Relaxed structures from a DFT study of CCHCHC adsorbed on Ir(111)

They can include metastable forms and reference structures, such as a clean host or a free molecule. Learned potentials proposed many of the starting structures, and made any amorphous part.

A slab (C4H2Ir96), relaxed in rev-vdW-DF2 with the first 64 atoms held:
102
Lattice="10.9144 0 0 -5.4572 9.4522 0 0 0 27.5" pbc="T T F"
Ir 1.364 0.788 6
Ir 4.093 0.788 6
Ir 6.822 0.788 6
Ir 9.55 0.788 6
Ir 0 3.151 6
Ir 2.729 3.151 6
Ir 5.457 3.151 6
Ir 8.186 3.151 6
Ir -1.364 5.514 6
Ir 1.364 5.514 6
Ir 4.093 5.514 6
Ir 6.822 5.514 6
Ir -2.729 7.877 6
Ir 0 7.877 6
Ir 2.729 7.877 6
Ir 5.457 7.877 6
Ir 0 0 8.228
Ir 2.729 0 8.228
Ir 5.457 0 8.228
Ir 8.186 0 8.228
Ir -1.364 2.363 8.228
Ir 1.364 2.363 8.228
Ir 4.093 2.363 8.228
Ir 6.822 2.363 8.228
Ir -2.729 4.726 8.228
Ir 0 4.726 8.228
Ir 2.729 4.726 8.228
Ir 5.457 4.726 8.228
Ir -4.093 7.089 8.228
Ir -1.364 7.089 8.228
Ir 1.364 7.089 8.228
Ir 4.093 7.089 8.228
Ir 0 1.575 10.456
Ir 2.729 1.575 10.456
Ir 5.457 1.575 10.456
Ir 8.186 1.575 10.456
Ir -1.364 3.938 10.456
Ir 1.364 3.938 10.456
Ir 4.093 3.938 10.456
Ir 6.822 3.938 10.456
Ir -2.729 6.301 10.456
Ir 0 6.301 10.456
Ir 2.729 6.301 10.456
Ir 5.457 6.301 10.456
Ir -4.093 8.665 10.456
Ir -1.364 8.665 10.456
Ir 1.364 8.665 10.456
Ir 4.093 8.665 10.456
Ir 1.364 0.788 12.684
Ir 4.093 0.788 12.684
Ir 6.822 0.788 12.684
Ir 9.55 0.788 12.684
Ir 0 3.151 12.684
Ir 2.729 3.151 12.684
Ir 5.457 3.151 12.684
Ir 8.186 3.151 12.684
Ir -1.364 5.514 12.684
Ir 1.364 5.514 12.684
Ir 4.093 5.514 12.684
Ir 6.822 5.514 12.684
Ir -2.729 7.877 12.684
Ir 0 7.877 12.684
Ir 2.729 7.877 12.684
Ir 5.457 7.877 12.684
Ir 2.736 0.001 14.914
Ir 5.461 0.004 14.878
Ir 1.385 2.349 14.919
Ir -1.362 2.358 14.895
Ir 4.1 2.356 14.881
Ir 6.832 2.357 14.882
Ir 0.012 4.731 14.894
Ir 2.736 4.712 14.919
Ir 5.449 4.705 14.911
Ir 8.183 4.727 14.893
Ir -1.361 7.11 14.922
Ir 1.362 7.102 14.918
Ir 4.089 7.078 14.892
Ir 6.816 7.083 14.898
Ir 2.717 9.44 14.901
Ir 5.452 9.444 14.902
Ir -0.007 1.563 17.081
Ir 5.556 1.609 17.128
Ir 8.239 1.585 17.071
Ir -1.358 3.934 17.079
Ir 1.331 3.945 17.081
Ir 6.871 3.952 17.071
Ir -2.733 6.287 17.076
Ir 0.003 6.258 17.081
Ir 2.739 6.294 17.096
Ir 5.45 6.276 17.086
Ir -4.142 8.627 17.075
Ir 4.081 8.646 17.09
Ir 2.657 1.538 17.163
Ir 4.087 3.96 17.224
Ir -1.429 8.612 17.165
Ir 1.399 8.625 17.231
C 5.47 0.039 18.39
C 4.154 2.323 18.385
C 4.317 0.04 19.247
C 3.577 1.329 19.246
H 2.858 1.557 20.038
H -1.306 8.757 20.038

A slab (C4H2Ir96), relaxed in rev-vdW-DF2 with the first 64 atoms held:
102
Lattice="10.9144 0 0 -5.4572 9.4522 0 0 0 27.5" pbc="T T F"
Ir 1.364 0.788 6
Ir 4.093 0.788 6
Ir 6.822 0.788 6
Ir 9.55 0.788 6
Ir 0 3.151 6
Ir 2.729 3.151 6
Ir 5.457 3.151 6
Ir 8.186 3.151 6
Ir -1.364 5.514 6
Ir 1.364 5.514 6
Ir 4.093 5.514 6
Ir 6.822 5.514 6
Ir -2.729 7.877 6
Ir 0 7.877 6
Ir 2.729 7.877 6
Ir 5.457 7.877 6
Ir 0 0 8.228
Ir 2.729 0 8.228
Ir 5.457 0 8.228
Ir 8.186 0 8.228
Ir -1.364 2.363 8.228
Ir 1.364 2.363 8.228
Ir 4.093 2.363 8.228
Ir 6.822 2.363 8.228
Ir -2.729 4.726 8.228
Ir 0 4.726 8.228
Ir 2.729 4.726 8.228
Ir 5.457 4.726 8.228
Ir -4.093 7.089 8.228
Ir -1.364 7.089 8.228
Ir 1.364 7.089 8.228
Ir 4.093 7.089 8.228
Ir 0 1.575 10.456
Ir 2.729 1.575 10.456
Ir 5.457 1.575 10.456
Ir 8.186 1.575 10.456
Ir -1.364 3.938 10.456
Ir 1.364 3.938 10.456
Ir 4.093 3.938 10.456
Ir 6.822 3.938 10.456
Ir -2.729 6.301 10.456
Ir 0 6.301 10.456
Ir 2.729 6.301 10.456
Ir 5.457 6.301 10.456
Ir -4.093 8.665 10.456
Ir -1.364 8.665 10.456
Ir 1.364 8.665 10.456
Ir 4.093 8.665 10.456
Ir 1.364 0.788 12.684
Ir 4.093 0.788 12.684
Ir 6.822 0.788 12.684
Ir 9.55 0.788 12.684
Ir 0 3.151 12.684
Ir 2.729 3.151 12.684
Ir 5.457 3.151 12.684
Ir 8.186 3.151 12.684
Ir -1.364 5.514 12.684
Ir 1.364 5.514 12.684
Ir 4.093 5.514 12.684
Ir 6.822 5.514 12.684
Ir -2.729 7.877 12.684
Ir 0 7.877 12.684
Ir 2.729 7.877 12.684
Ir 5.457 7.877 12.684
Ir 0.001 0.009 14.918
Ir 8.2 0.001 14.897
Ir -1.362 2.357 14.872
Ir 1.354 2.351 14.905
Ir 4.093 2.358 14.904
Ir 6.84 2.37 14.926
Ir 0.008 4.72 14.884
Ir 2.727 4.719 14.897
Ir 5.463 4.732 14.891
Ir 8.181 4.724 14.874
Ir -4.086 7.079 14.919
Ir -1.373 7.069 14.916
Ir 1.359 7.086 14.895
Ir 4.101 7.092 14.898
Ir -2.73 9.443 14.896
Ir -0.002 9.448 14.897
Ir 8.147 1.521 17.146
Ir 2.726 1.562 17.09
Ir 5.442 1.552 17.084
Ir -1.316 3.945 17.096
Ir 1.407 3.944 17.072
Ir 4.101 3.927 17.081
Ir 6.762 3.921 17.143
Ir 0.043 6.307 17.073
Ir 2.732 6.293 17.082
Ir 5.426 6.31 17.084
Ir -1.363 8.646 17.087
Ir 4.099 8.62 17.084
Ir -4.076 8.659 17.1
Ir 1.367 8.659 17.078
Ir 0.032 1.55 17.24
Ir -2.723 6.31 17.233
C -1.378 2.397 18.419
C -2.688 4.66 18.416
C 8.982 2.786 19.698
C 8.287 3.988 19.696
H 9.033 2.135 20.574
H 7.75 4.359 20.573

A slab (C4H2Ir96), relaxed in rev-vdW-DF2 with the first 64 atoms held:
102
Lattice="10.9144 0 0 -5.4572 9.4522 0 0 0 27.5" pbc="T T F"
Ir 1.364 0.788 6
Ir 4.093 0.788 6
Ir 6.822 0.788 6
Ir 9.55 0.788 6
Ir 0 3.151 6
Ir 2.729 3.151 6
Ir 5.457 3.151 6
Ir 8.186 3.151 6
Ir -1.364 5.514 6
Ir 1.364 5.514 6
Ir 4.093 5.514 6
Ir 6.822 5.514 6
Ir -2.729 7.877 6
Ir 0 7.877 6
Ir 2.729 7.877 6
Ir 5.457 7.877 6
Ir 0 0 8.228
Ir 2.729 0 8.228
Ir 5.457 0 8.228
Ir 8.186 0 8.228
Ir -1.364 2.363 8.228
Ir 1.364 2.363 8.228
Ir 4.093 2.363 8.228
Ir 6.822 2.363 8.228
Ir -2.729 4.726 8.228
Ir 0 4.726 8.228
Ir 2.729 4.726 8.228
Ir 5.457 4.726 8.228
Ir -4.093 7.089 8.228
Ir -1.364 7.089 8.228
Ir 1.364 7.089 8.228
Ir 4.093 7.089 8.228
Ir 0 1.575 10.456
Ir 2.729 1.575 10.456
Ir 5.457 1.575 10.456
Ir 8.186 1.575 10.456
Ir -1.364 3.938 10.456
Ir 1.364 3.938 10.456
Ir 4.093 3.938 10.456
Ir 6.822 3.938 10.456
Ir -2.729 6.301 10.456
Ir 0 6.301 10.456
Ir 2.729 6.301 10.456
Ir 5.457 6.301 10.456
Ir -4.093 8.665 10.456
Ir -1.364 8.665 10.456
Ir 1.364 8.665 10.456
Ir 4.093 8.665 10.456
Ir 1.364 0.788 12.684
Ir 4.093 0.788 12.684
Ir 6.822 0.788 12.684
Ir 9.55 0.788 12.684
Ir 0 3.151 12.684
Ir 2.729 3.151 12.684
Ir 5.457 3.151 12.684
Ir 8.186 3.151 12.684
Ir -1.364 5.514 12.684
Ir 1.364 5.514 12.684
Ir 4.093 5.514 12.684
Ir 6.822 5.514 12.684
Ir -2.729 7.877 12.684
Ir 0 7.877 12.684
Ir 2.729 7.877 12.684
Ir 5.457 7.877 12.684
Ir 0.02 0.001 14.909
Ir 8.197 0.004 14.903
Ir -1.35 2.379 14.909
Ir 1.368 2.362 14.907
Ir 4.097 2.351 14.893
Ir 6.834 2.357 14.899
Ir -2.715 4.719 14.888
Ir -0.003 4.731 14.911
Ir 2.727 4.73 14.893
Ir 5.468 4.727 14.896
Ir -4.093 7.102 14.884
Ir -1.373 7.079 14.886
Ir 1.352 7.083 14.914
Ir 4.095 7.097 14.899
Ir -2.725 9.435 14.914
Ir -0.005 9.435 14.917
Ir 0.021 1.578 17.085
Ir 2.745 1.611 17.084
Ir 5.483 1.566 17.074
Ir 8.218 1.597 17.08
Ir 1.421 3.919 17.088
Ir 4.112 3.929 17.079
Ir 6.793 3.903 17.073
Ir 2.747 6.304 17.08
Ir 5.412 6.281 17.072
Ir 1.424 8.679 17.071
Ir 4.134 8.67 17.083
Ir -1.34 3.92 17.226
Ir -2.838 6.236 17.174
Ir 0.093 6.333 17.184
Ir -4.092 8.675 17.234
Ir -1.269 8.703 17.188
C -1.421 5.524 18.418
C -2.736 7.817 18.423
C -0.825 6.527 19.25
C -1.566 7.821 19.251
H -0.099 6.307 20.037
H -1.388 8.557 20.04
